Relaxed structures from a DFT study of B on Si's site next to S on Si's site in Si (Fd-3m)

They can include metastable forms, forms that only their symmetry keeps from distorting, and reference structures, such as a clean host or a free molecule. Many lattices were held, and may come from another functional. Learned potentials proposed many of the starting structures, and made any amorphous part.

A supercell with the defect (1 B, 1 S and 62 Si atoms, charge +1), relaxed in r2SCAN:
64
Lattice="10.8884 0 0 0 0 10.8885 0 -10.8885 0" pbc="T T T"
Si 5.963 -10.287 0.609
Si 3.486 -1.891 0.595
Si 0.66 -10.193 0.696
Si 3.378 -7.47 0.703
Si 8.816 -7.504 0.674
Si 0.692 -4.738 0.672
Si 6.085 -4.739 0.668
Si 8.814 -2.01 0.66
Si 4.736 -8.844 2.043
Si 10.187 -8.834 2.049
Si 7.483 -6.109 2.023
Si 10.193 -3.393 2.02
Si 4.746 -3.336 2.009
Si 2.045 -0.651 2.036
Si 7.419 -0.666 2.003
Si 2.027 -6.099 2.055
Si 3.385 -10.192 3.421
Si 8.822 -10.219 3.382
Si 0.676 -7.485 3.406
Si 6.122 -7.493 3.397
Si 8.855 -4.77 3.387
Si 3.411 -4.738 3.39
Si 0.693 -2.044 3.391
Si 6.122 -2.041 3.401
Si 7.495 -3.408 4.737
Si 10.223 -0.67 4.748
Si 7.488 -8.864 4.771
Si 2.033 -8.835 4.784
Si 4.754 -6.132 4.758
Si 10.211 -6.125 4.76
Si 2.064 -3.394 4.779
Si 4.763 -0.675 4.756
Si 8.857 -7.503 6.117
Si 0.697 -4.771 6.117
Si 6.164 -4.791 6.1
Si 8.877 -2.077 6.096
Si 0.702 -10.222 6.151
Si 6.093 -10.223 6.152
Si 3.411 -7.506 6.153
Si 3.425 -2.011 6.157
Si 7.528 -0.71 7.444
Si 10.202 -8.866 7.485
Si 7.495 -6.156 7.479
Si 2.062 -6.112 7.487
Si 4.8 -3.442 7.457
Si 10.235 -3.411 7.477
Si 4.745 -8.883 7.553
Si 2.081 -0.67 7.553
Si 8.872 -4.792 8.81
S 6.211 -2.111 8.761
Si 0.681 -2.043 8.849
Si 8.819 -10.223 8.88
Si 0.687 -7.495 8.85
Si 6.119 -7.491 8.853
Si 3.414 -4.74 8.885
Si 3.475 -10.289 9.008
Si 7.418 -8.883 10.228
Si 2.041 -8.847 10.235
Si 4.755 -6.136 10.216
Si 10.214 -6.133 10.219
Si 7.516 -3.442 10.173
Si 2.074 -3.336 10.223
Si 10.214 -0.677 10.207
B 4.458 -0.376 10.514

A supercell with the defect (1 B, 1 S and 62 Si atoms, charge +1), relaxed in HSE06:
64
Lattice="10.8884 0 0 0 0 10.8885 0 -10.8885 0" pbc="T T T"
Si 5.964 -10.286 0.611
Si 3.483 -1.894 0.598
Si 0.659 -10.192 0.697
Si 3.378 -7.47 0.704
Si 8.816 -7.504 0.674
Si 0.692 -4.738 0.672
Si 6.085 -4.739 0.668
Si 8.814 -2.01 0.66
Si 4.736 -8.844 2.043
Si 10.187 -8.834 2.049
Si 7.482 -6.109 2.022
Si 10.194 -3.393 2.02
Si 4.746 -3.336 2.009
Si 2.045 -0.651 2.036
Si 7.42 -0.666 2.003
Si 2.027 -6.099 2.055
Si 3.385 -10.192 3.422
Si 8.821 -10.219 3.383
Si 0.675 -7.484 3.407
Si 6.122 -7.493 3.398
Si 8.855 -4.77 3.387
Si 3.41 -4.739 3.39
Si 0.692 -2.043 3.391
Si 6.122 -2.041 3.401
Si 7.495 -3.408 4.736
Si 10.223 -0.67 4.749
Si 7.487 -8.864 4.771
Si 2.033 -8.835 4.784
Si 4.755 -6.131 4.759
Si 10.211 -6.125 4.761
Si 2.064 -3.394 4.778
Si 4.763 -0.675 4.755
Si 8.857 -7.505 6.117
Si 0.698 -4.772 6.116
Si 6.166 -4.791 6.1
Si 8.876 -2.078 6.096
Si 0.702 -10.222 6.151
Si 6.092 -10.224 6.153
Si 3.411 -7.506 6.153
Si 3.425 -2.011 6.156
Si 7.525 -0.713 7.447
Si 10.202 -8.866 7.486
Si 7.495 -6.157 7.478
Si 2.063 -6.112 7.487
Si 4.804 -3.44 7.458
Si 10.236 -3.41 7.476
Si 4.745 -8.883 7.553
Si 2.081 -0.669 7.553
Si 8.872 -4.792 8.808
S 6.209 -2.112 8.764
Si 0.681 -2.043 8.849
Si 8.818 -10.223 8.881
Si 0.687 -7.494 8.85
Si 6.119 -7.491 8.853
Si 3.415 -4.74 8.885
Si 3.473 -10.287 9.006
Si 7.418 -8.882 10.228
Si 2.041 -8.846 10.235
Si 4.756 -6.135 10.216
Si 10.213 -6.132 10.218
Si 7.514 -3.44 10.169
Si 2.074 -3.337 10.223
Si 10.215 -0.677 10.208
B 4.462 -0.381 10.51

A supercell with the defect (1 B, 1 S and 62 Si atoms, charge +1), relaxed in PBEsol:
64
Lattice="10.8884 0 0 0 0 10.8885 0 -10.8885 0" pbc="T T T"
Si 5.958 -10.298 0.599
Si 3.495 -1.887 0.585
Si 0.66 -10.193 0.693
Si 3.377 -7.47 0.705
Si 8.814 -7.503 0.674
Si 0.69 -4.737 0.671
Si 6.08 -4.737 0.669
Si 8.811 -2.007 0.658
Si 4.737 -8.848 2.038
Si 10.186 -8.833 2.048
Si 7.481 -6.106 2.022
Si 10.189 -3.392 2.017
Si 4.74 -3.334 2.009
Si 7.417 -0.662 2.002
Si 2.048 -0.649 2.033
Si 2.025 -6.095 2.057
Si 3.387 -10.192 3.421
Si 8.823 -10.221 3.381
Si 0.677 -7.486 3.405
Si 6.123 -7.496 3.395
Si 8.856 -4.77 3.388
Si 3.412 -4.738 3.393
Si 0.696 -2.047 3.388
Si 6.124 -2.043 3.399
Si 7.495 -3.408 4.737
Si 10.225 -0.671 4.747
Si 7.491 -8.865 4.771
Si 2.033 -8.834 4.785
Si 4.754 -6.133 4.759
Si 10.212 -6.125 4.759
Si 2.066 -3.393 4.783
Si 4.766 -0.676 4.753
Si 8.859 -7.503 6.116
Si 0.696 -4.772 6.116
Si 6.164 -4.791 6.102
Si 8.875 -2.077 6.097
Si 0.703 -10.224 6.15
Si 6.091 -10.221 6.153
Si 3.411 -7.505 6.155
Si 3.427 -2.007 6.159
Si 10.202 -8.867 7.484
Si 7.494 -6.157 7.479
Si 2.063 -6.108 7.489
Si 4.802 -3.437 7.463
Si 10.234 -3.411 7.476
Si 7.522 -0.711 7.45
Si 4.74 -8.884 7.555
Si 2.082 -0.666 7.555
Si 8.871 -4.792 8.81
S 6.194 -2.093 8.778
Si 0.682 -2.044 8.846
Si 8.817 -10.221 8.882
Si 0.691 -7.498 8.85
Si 6.119 -7.492 8.853
Si 3.412 -4.738 8.89
Si 3.486 -10.3 9.013
Si 2.047 -8.851 10.234
Si 7.415 -8.883 10.233
Si 4.754 -6.138 10.217
Si 10.214 -6.135 10.219
Si 7.509 -3.437 10.17
Si 2.073 -3.333 10.229
Si 10.216 -0.678 10.205
B 4.477 -0.396 10.495

A supercell with the defect (1 B, 1 S and 62 Si atoms, charge +1), relaxed in RPBE:
64
Lattice="10.8884 0 0 0 0 10.8885 0 -10.8885 0" pbc="T T T"
Si 5.961 -10.294 0.603
Si 3.491 -1.891 0.589
Si 0.66 -10.193 0.694
Si 3.378 -7.471 0.704
Si 8.815 -7.503 0.674
Si 0.691 -4.738 0.671
Si 6.082 -4.739 0.671
Si 8.814 -2.008 0.661
Si 4.738 -8.847 2.039
Si 10.187 -8.834 2.048
Si 7.482 -6.107 2.023
Si 10.192 -3.392 2.019
Si 4.742 -3.336 2.01
Si 2.047 -0.652 2.033
Si 7.419 -0.663 2.002
Si 2.026 -6.098 2.056
Si 3.387 -10.193 3.42
Si 8.822 -10.22 3.382
Si 0.677 -7.485 3.406
Si 6.123 -7.494 3.396
Si 8.856 -4.769 3.387
Si 3.411 -4.738 3.392
Si 0.694 -2.046 3.389
Si 6.123 -2.042 3.4
Si 7.495 -3.408 4.737
Si 10.224 -0.67 4.748
Si 7.489 -8.864 4.771
Si 2.033 -8.836 4.784
Si 4.754 -6.132 4.759
Si 10.212 -6.125 4.76
Si 2.065 -3.393 4.78
Si 4.765 -0.675 4.755
Si 8.858 -7.503 6.117
Si 0.697 -4.771 6.116
Si 6.165 -4.791 6.101
Si 8.876 -2.077 6.096
Si 0.703 -10.223 6.151
Si 6.092 -10.22 6.152
Si 3.412 -7.506 6.154
Si 3.425 -2.009 6.157
Si 7.525 -0.707 7.447
Si 10.202 -8.866 7.485
Si 7.494 -6.157 7.479
Si 2.062 -6.111 7.488
Si 4.798 -3.44 7.46
Si 10.234 -3.411 7.477
Si 4.742 -8.884 7.554
Si 2.082 -0.667 7.554
Si 0.689 -7.495 8.85
Si 8.871 -4.791 8.81
S 6.194 -2.093 8.778
Si 0.681 -2.044 8.847
Si 8.818 -10.22 8.881
Si 6.119 -7.492 8.853
Si 3.412 -4.74 8.887
Si 3.481 -10.296 9.009
Si 7.416 -8.883 10.232
Si 2.044 -8.85 10.233
Si 4.755 -6.137 10.217
Si 10.213 -6.134 10.219
Si 7.512 -3.439 10.175
Si 2.073 -3.336 10.226
Si 10.215 -0.677 10.206
B 4.473 -0.393 10.499
